Relaxed crystal structures

In3PS3 (Pmn21), relaxed in r2SCAN+rVV10:
{"group": "Pmn2_1", "cell": {"a": 4.019, "b": 16.034, "c": 5.698}, "sites": [["In", "2a", 0, 0.066, 0], ["In", "2a", 0, 0.5662, 0.013], ["In", "2a", 0, 0.7998, 0.0094], ["P", "2a", 0, 0.9324, 0.764], ["S", "2a", 0, 0.2002, 0.7792], ["S", "2a", 0, 0.4331, 0.7818], ["S", "2a", 0, 0.6824, 0.7483]]}

Al3PSe3 (Pmm2), relaxed in r2SCAN+rVV10:
{"group": "Pmm2", "cell": {"a": 3.847, "b": 7.671, "c": 5.543}, "sites": [["Al", "1a", 0, 0, 0], ["Al", "2h", 0.5, 0.2568, 0.4888], ["P", "1c", 0.5, 0, 0.2472], ["Se", "2g", 0, 0.2617, 0.7605], ["Se", "1d", 0.5, 0.5, 0.2397]]}

Tl3AsO3 (R3m), relaxed in r2SCAN+rVV10:
{"group": "R3m", "cell": {"a": 8.648, "c": 6.472}, "sites": [["Tl", "9b", 0.1336, -0.1336, 0], ["As", "3a", 0, 0, 0.5256], ["O", "9b", 0.1053, -0.1053, 0.3974]]}

Ga3PSe3 (C2221), relaxed in r2SCAN+rVV10:
{"group": "C222_1", "cell": {"a": 10.745, "b": 11.089, "c": 5.438}, "sites": [["Ga", "4a", 0.3754, 0, 0], ["Ga", "8c", 0.1191, 0.252, 0.0146], ["P", "4b", 0, 0.6229, 0.25], ["Se", "4b", 0, 0.1183, 0.25], ["Se", "8c", 0.2637, 0.3832, 0.238]]}

Ga3AsS3 (Pc), relaxed in r2SCAN+rVV10:
{"group": "Pc", "cell": {"a": 6.582, "b": 7.61, "c": 6.532, "beta": 108.66}, "sites": [["Ga", "2a", 0.021, 0.3686, 0.002], ["Ga", "2a", 0.4663, 0.8787, 0.5089], ["Ga", "2a", 0.4901, 0.3653, 0.4966], ["As", "2a", 0.6292, 0.3706, 0.8856], ["S", "2a", 0.1132, 0.8782, 0.3762], ["S", "2a", 0.1205, 0.3669, 0.3793], ["S", "2a", 0.6195, 0.8851, 0.884]]}

Ga3AsS3 (P2221), relaxed in r2SCAN+rVV10:
{"group": "P222_1", "cell": {"a": 10.266, "b": 5.468, "c": 5.409}, "sites": [["Ga", "2a", 0.3592, 0, 0], ["Ga", "2b", 0.1014, 0.5, 0], ["Ga", "2b", 0.64, 0.5, 0], ["As", "2d", 0.5, 0.2473, 0.25], ["S", "2c", 0, 0.2408, 0.25], ["S", "4e", 0.2318, 0.7545, 0.2532]]}

Al3SbTe3 (C2221), relaxed in r2SCAN+rVV10:
{"group": "C222_1", "cell": {"a": 11.845, "b": 12.257, "c": 5.978}, "sites": [["Al", "4a", 0.3695, 0, 0], ["Al", "8c", 0.1212, 0.2493, 0.0268], ["Sb", "4b", 0, 0.625, 0.25], ["Te", "4b", 0, 0.1154, 0.25], ["Te", "8c", 0.2652, 0.3805, 0.2424]]}

B3PS3 (C2221), relaxed in r2SCAN:
{"group": "C222_1", "cell": {"a": 8.868, "b": 9.295, "c": 4.534}, "sites": [["B", "4a", 0.3716, 0, 0], ["B", "8c", 0.123, 0.2554, 0.025], ["P", "4b", 0, 0.6196, 0.25], ["S", "4b", 0, 0.1352, 0.25], ["S", "8c", 0.2583, 0.3747, 0.2676]]}

Ga3PSe3 (Cmc21), relaxed in r2SCAN+rVV10:
{"group": "Cmc2_1", "cell": {"a": 7.649, "b": 13.354, "c": 6.341}, "sites": [["Ga", "4a", 0, 0.5817, 0], ["Ga", "8b", 0.2587, 0.3347, -0.0049], ["P", "4a", 0, 0.5853, 0.3744], ["Se", "4a", 0, 0.0784, 0.3615], ["Se", "8b", 0.2699, 0.34, 0.3836]]}

Al3AsS3 (Pmn21), relaxed in r2SCAN+rVV10:
{"group": "Pmn2_1", "cell": {"a": 3.77, "b": 15.09, "c": 5.454}, "sites": [["Al", "2a", 0, 0.0646, 0], ["Al", "2a", 0, 0.2981, 0.0093], ["Al", "2a", 0, 0.5686, 0.9803], ["As", "2a", 0, 0.4303, 0.7508], ["S", "2a", 0, 0.1824, 0.7692], ["S", "2a", 0, 0.6966, 0.7582], ["S", "2a", 0, 0.9426, 0.7475]]}

Al3AsS3 (Pmm2), relaxed in r2SCAN+rVV10:
{"group": "Pmm2", "cell": {"a": 3.774, "b": 7.568, "c": 5.415}, "sites": [["Al", "1a", 0, 0, 0], ["Al", "2h", 0.5, 0.2674, 0.5246], ["As", "1c", 0.5, 0, 0.2716], ["S", "2g", 0, 0.2554, 0.7764], ["S", "1d", 0.5, 0.5, 0.287]]}

Al3PS3 (Pmn21), relaxed in r2SCAN+rVV10:
{"group": "Pmn2_1", "cell": {"a": 3.726, "b": 14.929, "c": 5.373}, "sites": [["Al", "2a", 0, 0.0665, 0], ["Al", "2a", 0, 0.3024, 0.0049], ["Al", "2a", 0, 0.5649, 0.9917], ["P", "2a", 0, 0.4325, 0.7526], ["S", "2a", 0, 0.1849, 0.7635], ["S", "2a", 0, 0.693, 0.7606], ["S", "2a", 0, 0.9409, 0.7531]]}

Al3AsS3 (Pc), relaxed in r2SCAN+rVV10:
{"group": "Pc", "cell": {"a": 6.588, "b": 7.616, "c": 6.526, "beta": 108.62}, "sites": [["Al", "2a", 0.021, 0.3671, 0.002], ["Al", "2a", 0.4654, 0.8798, 0.51], ["Al", "2a", 0.4879, 0.365, 0.4966], ["As", "2a", 0.6292, 0.3701, 0.887], ["S", "2a", 0.1164, 0.8761, 0.3807], ["S", "2a", 0.1222, 0.3741, 0.3758], ["S", "2a", 0.6112, 0.8846, 0.8825]]}

Al3AsS3 (P3m1), relaxed in r2SCAN+rVV10:
{"group": "P3m1", "cell": {"a": 3.708, "c": 11.974}, "sites": [["Al", "1b", "1/3", "2/3", 0.072], ["Al", "1c", "2/3", "1/3", 0.3548], ["Al", "1a", 0, 0, 0.6581], ["As", "1b", "1/3", "2/3", 0.2715], ["S", "1a", 0, 0, -0.0011], ["S", "1c", "2/3", "1/3", 0.54], ["S", "1b", "1/3", "2/3", 0.7501]]}
